Relaxed structures from a DFT study of one Zn atom on free-standing monolayer 1H-MoS2 with a 21.8° tilt boundary of pentagons and heptagons, with Mo-Mo bonds

They can include metastable forms and reference structures, such as a clean host or a free molecule. Learned potentials proposed many of the starting structures, and made any amorphous part.

A slab (Mo40S80Zn), relaxed in r2SCAN+rVV10:
121
Lattice="16.932 0 0 0 20.971 0 0 0 17" pbc="T T F"
S 3.609 1.443 6.132
S 12.141 1.437 6.145
S 0.534 2.33 6.143
S 2.393 7.427 6.136
S 10.84 7.43 6.141
S 4.822 9.435 6.092
S 13.266 9.447 6.064
S 4.823 11.534 6.093
S 13.268 11.52 6.07
S 2.39 13.545 6.14
S 10.844 13.547 6.149
S 3.608 19.532 6.133
S 6.569 0.001 6.226
S 9.03 2.272 6.169
S 6.103 3.29 6.201
S 14.566 3.366 6.199
S 2.998 4.417 6.183
S 11.466 4.425 6.197
S 8.444 5.465 6.177
S 16.914 5.492 6.179
S 5.457 6.453 6.171
S 13.922 6.522 6.191
S 7.871 8.707 6.218
S 16.351 8.697 6.206
S 1.892 10.486 6.168
S 10.358 10.488 6.158
S 7.872 12.268 6.219
S 16.351 12.275 6.211
S 5.452 14.518 6.174
S 13.924 14.451 6.203
S 8.441 15.507 6.182
S 16.907 15.481 6.188
S 11.462 16.55 6.215
S 2.989 16.555 6.188
S 14.557 17.606 6.218
S 6.095 17.679 6.202
S 0.534 18.649 6.154
S 9.019 18.703 6.169
S 12.134 19.524 6.155
S 15.128 0.006 6.293
Mo 4.654 0.002 7.735
Mo 1.869 1.17 7.731
Mo 10.424 1.161 7.75
Mo 7.254 1.811 7.737
Mo 15.738 1.925 7.737
Mo 4.266 3.084 7.731
Mo 12.752 3.116 7.746
Mo 1.166 4.1 7.734
Mo 9.631 4.087 7.738
Mo 6.666 5.068 7.731
Mo 15.135 5.13 7.741
Mo 3.621 6.118 7.73
Mo 12.081 6.143 7.736
Mo 0.611 7.217 7.734
Mo 9.056 7.204 7.732
Mo 6.079 8.181 7.729
Mo 14.586 8.262 7.736
Mo 3.004 9.068 7.73
Mo 11.457 9.076 7.734
Mo 0.113 10.486 7.735
Mo 8.614 10.488 7.731
Mo 3.004 11.902 7.732
Mo 11.459 11.896 7.738
Mo 14.586 12.704 7.744
Mo 6.078 12.788 7.731
Mo 0.609 13.753 7.741
Mo 9.055 13.768 7.737
Mo 12.082 14.831 7.75
Mo 3.616 14.854 7.734
Mo 6.66 15.902 7.735
Mo 1.158 16.875 7.742
Mo 9.623 16.884 7.748
Mo 4.259 17.885 7.735
Mo 7.24 19.161 7.738
Mo 1.876 19.807 7.738
Mo 15.135 15.835 7.752
Mo 12.745 17.86 7.77
Mo 15.74 19.06 7.755
Mo 10.407 19.802 7.755
Mo 13.174 20.969 7.758
S 6.565 0.003 9.248
S 7.869 8.707 9.243
S 7.868 12.264 9.245
S 15.139 20.95 9.242
S 3.606 1.445 9.333
S 0.541 2.34 9.325
S 9.02 2.282 9.314
S 6.099 3.294 9.265
S 14.566 3.374 9.288
S 3.001 4.42 9.279
S 11.461 4.434 9.282
S 8.439 5.47 9.29
S 16.921 5.495 9.293
S 5.456 6.455 9.288
S 13.921 6.526 9.284
S 2.397 7.427 9.326
S 10.836 7.432 9.327
S 16.353 8.697 9.264
S 1.896 10.484 9.296
S 10.354 10.484 9.309
S 16.355 12.268 9.268
S 2.398 13.541 9.33
S 10.835 13.536 9.333
S 13.921 14.437 9.296
S 5.452 14.514 9.291
S 8.431 15.497 9.295
S 16.924 15.472 9.303
S 11.446 16.533 9.299
S 2.996 16.553 9.285
S 14.566 17.62 9.31
S 6.089 17.675 9.268
S 0.556 18.649 9.336
S 8.998 18.684 9.316
S 3.615 19.533 9.337
S 12.136 1.455 9.361
S 4.823 9.434 9.367
S 13.263 9.442 9.407
S 4.824 11.532 9.368
S 13.264 11.515 9.409
S 12.117 19.528 9.373
Zn 14.101 19.557 10.936

A slab (Mo40S80Zn), relaxed in r2SCAN+rVV10:
121
Lattice="16.932 0 0 0 20.971 0 0 0 17" pbc="T T F"
S 4.824 9.436 6.797
S 13.272 9.448 6.779
S 4.825 11.534 6.798
S 13.272 11.522 6.779
S 3.581 1.429 6.92
S 12.142 1.435 6.891
S 9.012 2.273 6.897
S 6.088 3.289 6.936
S 2.993 4.417 6.935
S 11.47 4.416 6.93
S 8.445 5.464 6.892
S 16.919 5.486 6.93
S 5.455 6.454 6.888
S 13.93 6.511 6.924
S 2.39 7.425 6.859
S 10.848 7.423 6.854
S 7.875 8.705 6.922
S 16.352 8.696 6.924
S 1.893 10.486 6.879
S 10.364 10.486 6.862
S 7.876 12.267 6.922
S 16.352 12.275 6.924
S 2.391 13.546 6.86
S 10.849 13.548 6.855
S 5.455 14.516 6.889
S 13.931 14.46 6.924
S 8.445 15.508 6.892
S 16.92 15.484 6.931
S 2.994 16.553 6.936
S 11.47 16.555 6.931
S 6.088 17.682 6.937
S 9.012 18.698 6.898
S 3.581 19.541 6.92
S 12.142 19.536 6.891
S 6.54 0 6.982
S 0.54 2.331 6.974
S 14.576 3.346 6.973
S 14.577 17.625 6.974
S 0.54 18.64 6.975
S 15.13 0 7.111
Mo 9.059 7.207 8.442
Mo 6.083 8.188 8.436
Mo 3.009 9.072 8.442
Mo 11.461 9.076 8.443
Mo 0.114 10.485 8.448
Mo 8.617 10.486 8.434
Mo 3.009 11.899 8.443
Mo 11.461 11.895 8.443
Mo 6.084 12.782 8.437
Mo 9.059 13.764 8.442
Mo 4.645 0 8.523
Mo 13.147 0 8.522
Mo 10.41 1.167 8.478
Mo 7.243 1.817 8.475
Mo 4.266 3.098 8.488
Mo 12.744 3.115 8.497
Mo 1.176 4.132 8.509
Mo 9.626 4.091 8.462
Mo 6.669 5.077 8.452
Mo 15.134 5.132 8.493
Mo 3.627 6.13 8.46
Mo 12.08 6.143 8.462
Mo 0.608 7.231 8.465
Mo 14.587 8.267 8.456
Mo 14.587 12.704 8.456
Mo 0.608 13.739 8.465
Mo 3.628 14.84 8.461
Mo 12.081 14.828 8.462
Mo 15.135 15.839 8.494
Mo 6.67 15.894 8.452
Mo 1.176 16.839 8.509
Mo 9.626 16.88 8.463
Mo 4.266 17.873 8.489
Mo 12.744 17.856 8.497
Mo 7.243 19.154 8.476
Mo 10.41 19.804 8.479
Mo 1.893 1.224 8.568
Mo 15.712 1.935 8.557
Mo 15.713 19.036 8.558
Mo 1.894 19.747 8.569
S 7.872 8.714 9.949
S 6.584 0 9.997
S 9.01 2.293 10.043
S 6.113 3.318 10.003
S 11.447 4.444 10.015
S 3.025 4.459 10.034
S 8.441 5.484 10.008
S 16.915 5.538 10.045
S 5.469 6.473 10.007
S 13.913 6.541 10.015
S 2.403 7.447 10.05
S 10.834 7.44 10.041
S 16.349 8.714 9.986
S 1.9 10.485 10.007
S 10.355 10.486 10.014
S 7.874 12.258 9.95
S 16.349 12.256 9.986
S 2.403 13.523 10.05
S 10.835 13.531 10.041
S 13.913 14.429 10.016
S 5.469 14.497 10.007
S 16.915 15.432 10.046
S 8.441 15.487 10.009
S 3.026 16.512 10.035
S 11.448 16.527 10.015
S 6.113 17.652 10.003
S 9.01 18.678 10.043
S 3.655 1.481 10.126
S 12.09 1.455 10.105
S 14.533 3.4 10.064
S 4.83 9.437 10.077
S 13.26 9.449 10.12
S 4.831 11.532 10.077
S 13.26 11.521 10.121
S 14.533 17.571 10.065
S 3.656 19.489 10.127
S 12.091 19.516 10.105
Zn 0.312 0 10.221
S 14.991 0 10.153
S 0.536 2.44 10.177
S 0.536 18.531 10.177

A slab (Mo40S80Zn), relaxed in r2SCAN+rVV10:
121
Lattice="16.932 0 0 0 20.971 0 0 0 17" pbc="T T F"
S 4.824 9.438 6.121
S 13.269 9.447 6.095
S 4.819 11.537 6.123
S 13.269 11.521 6.1
S 3.623 1.446 6.157
S 12.141 1.44 6.168
S 0.542 2.328 6.178
S 9.029 2.28 6.194
S 6.108 3.296 6.23
S 14.575 3.359 6.233
S 3.001 4.42 6.212
S 11.471 4.425 6.227
S 8.447 5.469 6.205
S 16.919 5.49 6.21
S 5.459 6.458 6.2
S 13.927 6.519 6.222
S 2.395 7.429 6.166
S 10.845 7.43 6.171
S 7.874 8.707 6.246
S 16.354 8.697 6.237
S 1.892 10.487 6.199
S 10.359 10.488 6.187
S 7.868 12.266 6.248
S 16.352 12.278 6.242
S 2.388 13.548 6.174
S 10.841 13.546 6.174
S 5.447 14.519 6.205
S 13.926 14.453 6.232
S 8.434 15.504 6.207
S 16.912 15.486 6.224
S 11.456 16.548 6.233
S 2.985 16.558 6.226
S 14.555 17.607 6.242
S 6.088 17.681 6.235
S 0.542 18.653 6.193
S 9.014 18.696 6.195
S 3.603 19.537 6.174
S 12.131 19.529 6.168
S 6.573 0.003 6.255
S 15.124 0.006 6.317
Mo 4.663 0.008 7.768
Mo 1.887 1.174 7.759
Mo 10.426 1.168 7.772
Mo 7.257 1.815 7.765
Mo 15.749 1.915 7.774
Mo 4.272 3.091 7.76
Mo 12.756 3.113 7.775
Mo 1.171 4.1 7.766
Mo 9.633 4.09 7.766
Mo 6.67 5.073 7.761
Mo 15.14 5.126 7.773
Mo 3.624 6.122 7.76
Mo 12.085 6.142 7.767
Mo 0.614 7.217 7.765
Mo 9.059 7.205 7.761
Mo 6.082 8.185 7.758
Mo 14.589 8.261 7.766
Mo 3.005 9.07 7.76
Mo 11.46 9.077 7.763
Mo 0.114 10.487 7.766
Mo 8.614 10.486 7.76
Mo 3.002 11.903 7.764
Mo 11.459 11.898 7.765
Mo 14.585 12.706 7.773
Mo 6.075 12.79 7.76
Mo 0.608 13.755 7.776
Mo 9.052 13.768 7.763
Mo 12.077 14.833 7.772
Mo 3.615 14.854 7.769
Mo 15.137 15.84 7.785
Mo 6.657 15.903 7.764
Mo 1.156 16.874 7.782
Mo 9.618 16.884 7.769
Mo 4.257 17.888 7.77
Mo 12.733 17.865 7.784
Mo 15.73 19.067 7.768
Mo 7.243 19.161 7.766
Mo 1.875 19.82 7.785
Mo 10.415 19.808 7.773
Mo 13.163 20.965 7.783
S 6.576 0.005 9.277
S 9.022 2.285 9.341
S 6.105 3.299 9.294
S 14.571 3.367 9.317
S 3.007 4.423 9.311
S 11.465 4.431 9.311
S 8.443 5.473 9.32
S 16.924 5.494 9.325
S 5.459 6.46 9.318
S 13.925 6.524 9.315
S 7.872 8.708 9.273
S 16.355 8.696 9.294
S 1.896 10.484 9.327
S 10.355 10.486 9.338
S 7.867 12.264 9.273
S 16.353 12.268 9.3
S 13.915 14.44 9.322
S 5.453 14.514 9.322
S 8.43 15.499 9.321
S 16.918 15.47 9.341
S 11.441 16.54 9.315
S 2.998 16.551 9.322
S 14.542 17.613 9.326
S 6.093 17.677 9.298
S 9.006 18.691 9.341
S 15.11 20.963 9.269
S 3.62 1.452 9.366
S 12.131 1.45 9.384
S 0.554 2.335 9.359
S 2.4 7.429 9.357
S 10.84 7.432 9.356
S 4.825 9.436 9.397
S 13.265 9.443 9.437
S 4.824 11.534 9.398
S 13.263 11.516 9.436
S 2.397 13.54 9.364
S 10.833 13.54 9.359
S 0.544 18.663 9.38
S 3.625 19.54 9.372
S 12.108 19.534 9.393
Zn 15.574 19.234 10.905
